Relaxed structures from a DFT study of Cl substituting for Co at the Σ11 (113)[1-10] symmetric tilt grain boundary in fluorite CoSi2

They can include metastable forms and reference structures, such as a clean host or a free molecule. Learned potentials proposed many of the starting structures, and made any amorphous part.

A slab (ClCo59Si120, net moment 0.8 μB), relaxed in r2SCAN with the first 26 atoms held:
180
Lattice="9.3966 6.233 0 -5.638 6.233 0 0 0 36.9" pbc="T T F"
Si 1.898 6.158 16.86
Si 3.777 12.391 16.86
Si -1.894 6.297 16.988
Si 5.623 6.297 16.988
Co -0.006 2.196 17.152
Co 1.874 8.429 17.152
Si -3.769 4.502 17.34
Si 3.748 4.502 17.34
Si -0.004 4.662 17.339
Si 1.875 10.895 17.339
Co -3.834 6.801 18.39
Co 3.683 6.801 18.39
Co 0.057 6.857 18.439
Co 7.574 6.857 18.439
Si -1.757 2.994 18.504
Si 1.75 2.966 18.503
Si 0.123 9.226 18.504
Si 3.63 9.199 18.503
Si -3.775 4.689 19.567
Si 3.742 4.689 19.567
Si 0.009 4.753 19.599
Si 1.889 10.986 19.599
Si -1.894 6.41 19.857
Si 5.624 6.41 19.857
Si 0.006 0.122 19.954
Si 1.886 6.355 19.954
Si -0.045 3.308 6.503
Si 1.833 9.541 6.502
Co 0.043 5.592 6.836
Co 7.56 5.592 6.836
Si 0.107 7.9 7.226
Si 7.625 7.9 7.226
Si 1.734 1.738 7.259
Si 3.613 7.972 7.258
Si -1.783 6.137 7.972
Si 5.733 6.137 7.973
Si -5.604 6.227 7.971
Si 1.913 6.227 7.971
Co -1.922 8.365 8.243
Co 5.595 8.365 8.243
Co -0.018 2.236 8.614
Co 1.861 8.469 8.614
Si -3.781 4.382 8.699
Si 3.736 4.383 8.699
Si 0.026 4.477 8.771
Si 1.905 10.71 8.771
Si -1.976 2.723 9.588
Si 1.93 2.734 9.624
Si -0.096 8.956 9.588
Si 3.809 8.967 9.624
Co -1.923 5.003 9.905
Co 1.917 5.004 9.946
Co 5.594 5.003 9.906
Co 3.796 11.236 9.946
Si -1.897 7.276 10.334
Si 5.621 7.276 10.334
Si -0.006 0.995 10.457
Si 1.873 7.229 10.457
Si -0.017 5.571 11.12
Si 7.501 5.571 11.121
Si -3.75 5.572 11.176
Si 3.767 5.572 11.176
Co 1.9 1.593 11.616
Co -0.039 7.818 11.599
Co 3.779 7.826 11.616
Co 7.478 7.819 11.599
Si -1.896 3.874 11.955
Si 1.89 3.88 11.967
Si 5.621 3.873 11.956
Si 3.769 10.113 11.966
Si -0.014 2.16 12.794
Si -1.883 8.397 12.834
Si 1.866 8.393 12.794
Si 5.635 8.397 12.834
Co -0.008 4.467 13.11
Co 1.871 10.7 13.11
Co -3.758 4.452 13.177
Co 3.759 4.452 13.177
Si -3.767 6.714 13.621
Si 0 6.715 13.613
Si 3.751 6.714 13.621
Si 7.517 6.715 13.613
Si -1.876 5.024 14.346
Si 1.865 5.026 14.339
Si 5.642 5.024 14.346
Si 3.744 11.259 14.338
Co -0.007 1.048 14.875
Co -1.88 7.261 14.885
Co 1.873 7.281 14.874
Co 5.638 7.261 14.885
Si 3.762 3.315 15.136
Si -0.011 3.357 15.059
Si 5.642 9.548 15.136
Si 1.868 9.591 15.059
Si 1.946 1.595 16.058
Si 3.825 7.828 16.057
Si -0.081 7.85 16.075
Si 7.436 7.85 16.076
Co -1.856 3.93 16.399
Co 1.845 3.88 16.38
Co 5.661 3.929 16.4
Co 3.724 10.113 16.38
Co 1.869 4.019 20.519
Co -1.875 4.076 20.498
Co 5.64 4.078 20.502
Co 3.748 10.249 20.515
Si 1.877 1.74 20.765
Si -0.007 8 20.757
Si 3.759 7.971 20.757
Si 7.515 7.999 20.759
Si 1.868 9.687 21.744
Si 5.644 9.69 21.74
Si -0.012 3.457 21.752
Si 3.762 3.465 21.753
Co -1.882 7.418 21.931
Co 1.877 7.411 21.947
Co 5.637 7.413 21.927
Co -0.003 1.18 21.953
Si -1.883 5.171 22.518
Si 1.878 5.161 22.517
Si 5.626 5.169 22.526
Si 3.753 11.397 22.507
Si 3.762 6.846 23.197
Si -3.757 6.856 23.221
Si -0.007 6.856 23.208
Si 7.509 6.857 23.216
Co -3.768 4.592 23.712
Co 0.007 4.601 23.712
Co 3.746 4.6 23.743
Co 1.877 10.835 23.706
Si -0.008 2.301 24.016
Si -1.898 8.528 24.028
Si 1.878 8.537 24.004
Si 5.633 8.517 24.026
Si -1.878 4.001 24.865
Si 1.869 4.027 24.933
Si 5.639 4.036 24.898
Si 3.75 10.238 24.88
Co 3.731 7.932 25.209
Co 0.021 7.975 25.214
Co 7.532 7.957 25.238
Co 1.838 1.732 25.252
Si -3.784 5.708 25.694
Si 0.036 5.721 25.687
Si 3.737 5.696 25.75
Si 7.534 5.713 25.692
Si -1.88 7.336 26.353
Si 5.628 7.408 26.426
Si -0.019 1.158 26.508
Si 1.868 7.411 26.472
Co -1.835 5.122 26.857
Co 5.67 5.181 26.933
Co 3.723 11.346 26.938
Co 1.836 5.156 27.039
Si -1.877 2.844 27.238
Si 0.074 9.125 27.205
Si 3.709 9.052 27.166
Si 1.771 2.849 27.276
Si -3.678 4.626 28.014
Si -0.053 4.485 28.095
Si 3.796 4.614 28.128
Co -1.882 8.598 28.17
Si 1.809 10.782 28.17
Co 5.572 8.602 28.356
Co -0.055 2.249 28.598
Co 1.881 8.518 28.552
Si 0.049 0.04 28.914
Si -1.813 6.34 28.874
Si 1.953 6.317 28.939
Si 5.656 6.314 28.961
Co 3.789 10.204 29.236
Si -0.109 8.031 29.498
Si 2.043 1.814 29.62
Si 7.387 8.042 29.589
Si 3.785 7.922 29.654
Co -3.717 5.742 29.942
Co 3.821 5.664 30.12
Si 3.885 3.312 30.346
Si 5.83 9.791 30.382
Cl 1.679 5.568 31.034

A slab (ClCo59Si120, net moment 0.5 μB), relaxed in r2SCAN with the first 26 atoms held:
180
Lattice="9.3966 6.233 0 -5.638 6.233 0 0 0 36.9" pbc="T T F"
Si 1.898 6.158 16.86
Si 3.777 12.391 16.86
Si -1.894 6.297 16.988
Si 5.623 6.297 16.988
Co -0.006 2.196 17.152
Co 1.874 8.429 17.152
Si -3.769 4.502 17.34
Si 3.748 4.502 17.34
Si -0.004 4.662 17.339
Si 1.875 10.895 17.339
Co -3.834 6.801 18.39
Co 3.683 6.801 18.39
Co 0.057 6.857 18.439
Co 7.574 6.857 18.439
Si -1.757 2.994 18.504
Si 1.75 2.966 18.503
Si 0.123 9.226 18.504
Si 3.63 9.199 18.503
Si -3.775 4.689 19.567
Si 3.742 4.689 19.567
Si 0.009 4.753 19.599
Si 1.889 10.986 19.599
Si -1.894 6.41 19.857
Si 5.624 6.41 19.857
Si 0.006 0.122 19.954
Si 1.886 6.355 19.954
Si -0.046 3.308 6.502
Si 1.834 9.541 6.502
Co 0.043 5.592 6.836
Co 7.561 5.592 6.836
Si 0.107 7.9 7.226
Si 7.625 7.9 7.226
Si 1.733 1.738 7.258
Si 3.613 7.971 7.258
Si -1.783 6.137 7.973
Si 5.735 6.137 7.972
Si -5.604 6.228 7.971
Si 1.913 6.227 7.971
Co -1.922 8.365 8.243
Co 5.595 8.365 8.243
Co -0.018 2.237 8.615
Co 1.861 8.47 8.615
Si -3.781 4.382 8.699
Si 3.736 4.382 8.699
Si 0.026 4.478 8.771
Si 1.906 10.71 8.771
Si -1.976 2.722 9.588
Si 1.93 2.734 9.624
Si -0.097 8.955 9.588
Si 3.809 8.967 9.623
Co -1.923 5.003 9.905
Co 1.917 5.003 9.946
Co 5.594 5.003 9.905
Co 3.797 11.237 9.946
Si -1.897 7.275 10.334
Si 5.621 7.275 10.334
Si -0.006 0.996 10.457
Si 1.873 7.229 10.457
Si -0.017 5.571 11.121
Si 7.5 5.571 11.12
Si -3.75 5.572 11.176
Si 3.767 5.572 11.176
Co 1.9 1.593 11.616
Co -0.039 7.818 11.599
Co 3.779 7.826 11.616
Co 7.478 7.818 11.599
Si -1.896 3.873 11.955
Si 1.89 3.88 11.966
Si 5.621 3.873 11.955
Si 3.769 10.113 11.966
Si -0.014 2.16 12.794
Si -1.883 8.397 12.834
Si 1.866 8.393 12.794
Si 5.634 8.397 12.834
Co -0.008 4.466 13.11
Co 1.871 10.7 13.11
Co -3.758 4.452 13.177
Co 3.759 4.452 13.177
Si -3.767 6.714 13.621
Si 0 6.715 13.613
Si 3.75 6.714 13.621
Si 7.517 6.715 13.613
Si -1.875 5.024 14.346
Si 1.865 5.026 14.338
Si 5.642 5.024 14.346
Si 3.744 11.259 14.338
Co -0.007 1.048 14.875
Co -1.88 7.261 14.885
Co 1.872 7.281 14.874
Co 5.637 7.261 14.885
Si 3.762 3.315 15.136
Si -0.011 3.357 15.059
Si 5.642 9.548 15.136
Si 1.868 9.591 15.059
Si 1.946 1.595 16.058
Si 3.825 7.828 16.056
Si -0.082 7.85 16.075
Si 7.436 7.85 16.076
Co -1.856 3.929 16.399
Co 1.845 3.88 16.38
Co 5.661 3.929 16.399
Co 3.724 10.113 16.38
Co 1.869 4.016 20.517
Co -1.875 4.079 20.5
Co 5.639 4.077 20.497
Co 3.748 10.249 20.518
Si 1.879 1.738 20.766
Si -0.01 7.999 20.758
Si 3.755 7.971 20.76
Si 7.517 8 20.759
Si 3.763 3.456 21.745
Si 1.865 9.682 21.742
Si 5.645 9.692 21.739
Si -0.011 3.456 21.754
Co -1.881 7.414 21.935
Co 1.869 7.411 21.949
Co 5.638 7.414 21.923
Co 0 1.18 21.955
Si -1.88 5.172 22.523
Si 1.874 5.161 22.51
Si 5.624 5.169 22.517
Si 3.756 11.4 22.51
Si 3.759 6.844 23.187
Si -3.755 6.862 23.233
Si -0.009 6.859 23.227
Si 7.51 6.856 23.216
Co -3.761 4.596 23.717
Co 0.008 4.6 23.715
Co 3.745 4.593 23.721
Co 1.87 10.829 23.698
Si 0.003 2.298 24.025
Si -1.894 8.524 24.038
Si 1.86 8.532 24.012
Si 5.63 8.52 24.017
Si -1.872 4.015 24.878
Si 1.874 4.016 24.916
Si 5.632 4.015 24.882
Si 3.748 10.239 24.86
Co 3.73 7.929 25.195
Co -0.001 7.969 25.25
Co 7.526 7.967 25.232
Co 1.86 1.738 25.267
Si -3.764 5.722 25.699
Si 0.033 5.719 25.694
Si 3.74 5.696 25.712
Si 7.529 5.718 25.678
Si 5.627 7.39 26.404
Si -0.017 1.166 26.488
Si -1.883 7.407 26.453
Si 1.87 7.406 26.475
Co 5.654 5.15 26.892
Co -1.821 5.16 26.88
Co 3.728 11.357 26.91
Co 1.854 5.133 26.997
Si 3.731 9.064 27.123
Si -1.885 2.866 27.221
Si 1.845 2.845 27.287
Si 0.01 9.099 27.25
Si -3.688 4.596 27.983
Si -0.03 4.488 28.114
Si 3.781 4.563 28.066
Si 1.814 10.816 28.133
Co 5.57 8.585 28.332
Co -1.892 8.524 28.478
Co 1.921 8.571 28.488
Co -0.066 2.255 28.558
Si 0.006 0.024 28.915
Si -1.838 6.228 28.948
Si 2.028 6.347 28.87
Si 5.65 6.327 28.867
Co 3.788 10.184 29.189
Si 1.888 1.621 29.491
Si 0.038 7.893 29.543
Si 7.385 8.027 29.562
Si 3.78 7.934 29.701
Co -3.757 5.638 29.944
Co 3.853 5.695 30.052
Si 4.399 3.534 30.256
Si 5.791 9.703 30.4
Cl 3.088 4.277 31.849

A slab (ClCo59Si120), relaxed in r2SCAN with the first 26 atoms held:
180
Lattice="9.3966 6.233 0 -5.638 6.233 0 0 0 36.9" pbc="T T F"
Si 1.898 6.158 16.86
Si 3.777 12.391 16.86
Si -1.894 6.297 16.988
Si 5.623 6.297 16.988
Co -0.006 2.196 17.152
Co 1.874 8.429 17.152
Si -3.769 4.502 17.34
Si 3.748 4.502 17.34
Si -0.004 4.662 17.339
Si 1.875 10.895 17.339
Co -3.834 6.801 18.39
Co 3.683 6.801 18.39
Co 0.057 6.857 18.439
Co 7.574 6.857 18.439
Si -1.757 2.994 18.504
Si 1.75 2.966 18.503
Si 0.123 9.226 18.504
Si 3.63 9.199 18.503
Si -3.775 4.689 19.567
Si 3.742 4.689 19.567
Si 0.009 4.753 19.599
Si 1.889 10.986 19.599
Si -1.894 6.41 19.857
Si 5.624 6.41 19.857
Si 0.006 0.122 19.954
Si 1.886 6.355 19.954
Si 1.788 7.315 5.949
Cl 5.801 5.301 5.984
Si -0.009 3.434 6.6
Co 0.206 5.756 6.708
Si 3.706 7.99 7.204
Si -1.695 1.88 7.331
Si -0.093 7.974 7.285
Si 1.634 1.869 7.363
Si -1.837 6.135 7.845
Si 5.396 6.13 7.874
Si -0.036 0.372 8.048
Si 2.11 6.054 7.99
Co 5.609 8.334 8.237
Co -1.972 8.352 8.333
Co 1.853 8.388 8.357
Si -3.728 4.382 8.665
Si 0.061 4.842 8.658
Si 3.725 4.357 8.751
Si 1.888 10.553 8.842
Co -0.063 2.701 8.92
Si 3.767 8.971 9.546
Si -0.042 8.921 9.586
Si -2.132 2.692 9.664
Si 2.015 2.702 9.724
Co 5.635 5.011 9.801
Co 3.788 11.306 9.763
Co -1.829 4.936 9.907
Co 1.855 4.966 9.998
Si -1.871 7.22 10.362
Si 1.864 7.278 10.368
Si 5.598 7.25 10.356
Si 0.004 1.019 10.496
Si -3.737 5.541 11.104
Si 7.509 5.571 11.081
Si -0.002 5.596 11.193
Si 3.767 5.556 11.151
Co -0.016 7.84 11.6
Co 3.747 7.844 11.565
Co 7.471 7.807 11.622
Co 1.913 1.544 11.65
Si 5.632 3.894 11.917
Si 3.764 10.14 11.881
Si -1.892 3.871 11.992
Si 1.901 3.856 12.022
Si -0.012 2.146 12.821
Si -1.865 8.392 12.839
Si 1.871 8.398 12.791
Si 5.606 8.394 12.819
Co -0.003 4.448 13.138
Co -3.777 4.458 13.14
Co 1.885 10.711 13.078
Co 3.78 4.462 13.166
Si 0.006 6.717 13.609
Si 3.748 6.729 13.587
Si 7.515 6.714 13.631
Si -3.765 6.702 13.654
Si -1.884 5.021 14.346
Si 1.882 5.032 14.344
Si 5.654 5.028 14.337
Si 3.743 11.255 14.332
Co -0.012 1.039 14.885
Co -1.874 7.258 14.892
Co 1.881 7.282 14.874
Co 5.632 7.265 14.877
Si 1.874 9.596 15.042
Si -0.012 3.348 15.077
Si 3.769 3.318 15.131
Si 5.634 9.556 15.118
Si 1.949 1.597 16.06
Si 3.825 7.829 16.054
Si -0.076 7.852 16.075
Si 7.429 7.851 16.079
Co -1.861 3.929 16.398
Co 1.848 3.88 16.381
Co 5.665 3.932 16.395
Co 3.724 10.112 16.379
Co 1.869 4.016 20.517
Co -1.877 4.078 20.498
Co 5.641 4.079 20.498
Co 3.748 10.249 20.517
Si 1.878 1.738 20.759
Si -0.006 8 20.758
Si 3.758 7.971 20.758
Si 7.511 7.999 20.758
Si -0.013 3.453 21.745
Si 3.764 3.459 21.744
Si 1.866 9.686 21.745
Si 5.643 9.692 21.744
Co -0.004 1.18 21.95
Co -1.882 7.415 21.93
Co 1.876 7.413 21.95
Co 5.636 7.415 21.93
Si -1.888 5.17 22.52
Si 1.877 5.163 22.509
Si 5.63 5.171 22.52
Si 3.756 11.396 22.509
Si -3.758 6.848 23.203
Si 3.76 6.848 23.203
Si -0.007 6.861 23.22
Si 7.51 6.861 23.221
Co -3.765 4.593 23.724
Co -0.002 4.601 23.703
Co 3.753 4.593 23.724
Co 1.878 10.834 23.704
Si -0.01 2.301 24.013
Si -1.891 8.521 24.03
Si 1.869 8.534 24.013
Si 5.626 8.521 24.029
Si -1.875 4.027 24.89
Si 1.869 4.009 24.886
Si 5.643 4.027 24.89
Si 3.748 10.242 24.887
Co 1.843 1.705 25.224
Co 3.723 7.937 25.224
Co 0.012 7.975 25.238
Co 7.529 7.975 25.238
Si -3.77 5.705 25.711
Si 0.032 5.728 25.675
Si 3.747 5.704 25.711
Si 7.55 5.728 25.675
Si -1.886 7.407 26.418
Si 5.631 7.407 26.418
Si -0.024 1.166 26.504
Si 1.855 7.399 26.504
Co 1.842 5.125 26.945
Co -1.815 5.176 26.905
Co 5.702 5.176 26.905
Co 3.722 11.358 26.945
Si 1.807 2.823 27.176
Si -1.876 2.874 27.232
Si 0.004 9.107 27.231
Si 3.686 9.056 27.176
Si -3.681 4.614 28.015
Si 3.836 4.613 28.015
Si -0.067 4.549 28.165
Si 1.812 10.782 28.165
Co -1.945 8.6 28.336
Co 5.573 8.6 28.336
Co -0.043 2.296 28.575
Co 1.836 8.529 28.575
Si 0.014 0.059 28.932
Si -1.862 6.332 28.939
Si 1.894 6.292 28.931
Si 5.655 6.332 28.938
Co 1.911 3.968 29.23
Co 3.791 10.202 29.231
Si -0.125 8.047 29.567
Si 7.392 8.046 29.568
Si 1.913 1.696 29.656
Si 3.792 7.93 29.657
Co -3.759 5.688 29.97
Co 3.758 5.688 29.97
Si 3.92 3.503 30.416
Si 5.8 9.735 30.416
